Relaxed surfaces of NaPrP2S6 (P21/c)

Miller indices refer to the conventional cell with roughly a = 11.6 Å, b = 7.4 Å, c = 11.2 Å, beta = 111.5°. A slab's termination, or an adsorbate's site, needn't be the most stable one. Unless it was free, the lattice is the bulk crystal's, which may come from another functional.

A (100) slab (4 Na, 8 P, 4 Pr and 24 S atoms), relaxed in r2SCAN:
40
Lattice="7.4694 0 0 0 11.2219 0 0 0 24.4785" pbc="T T F"
S 3.79 3.472 7.874
S 7.414 9.083 7.874
S 5.106 0.2 8.024
S 6.098 5.811 8.024
Na 0.885 3.645 8.682
Na 2.85 9.256 8.682
P 4.56 1.934 8.877
P 6.644 7.545 8.877
S 1.544 0.569 9.125
S 2.191 6.18 9.125
S 6.069 2.545 10.108
S 5.135 8.156 10.108
P 2.967 1.374 10.318
P 0.768 6.985 10.318
Pr 4.581 5.086 10.485
Pr 6.623 10.697 10.485
S 2.337 3.069 11.248
S 1.398 8.68 11.248
S 3.844 0.099 11.645
S 7.36 5.71 11.645
S 0.11 1.097 12.833
S 3.625 6.708 12.833
S 5.133 3.738 13.23
S 6.071 9.349 13.23
Pr 2.889 1.721 13.993
Pr 0.846 7.332 13.993
P 4.503 5.433 14.161
P 6.701 11.044 14.161
S 1.401 4.262 14.37
S 2.334 9.873 14.37
S 5.279 0.627 15.353
S 5.925 6.238 15.353
P 2.91 4.873 15.601
P 0.825 10.484 15.601
Na 6.585 3.162 15.797
Na 4.619 8.773 15.797
S 1.371 0.996 16.454
S 2.363 6.607 16.454
S 3.68 3.335 16.605
S 0.055 8.946 16.605
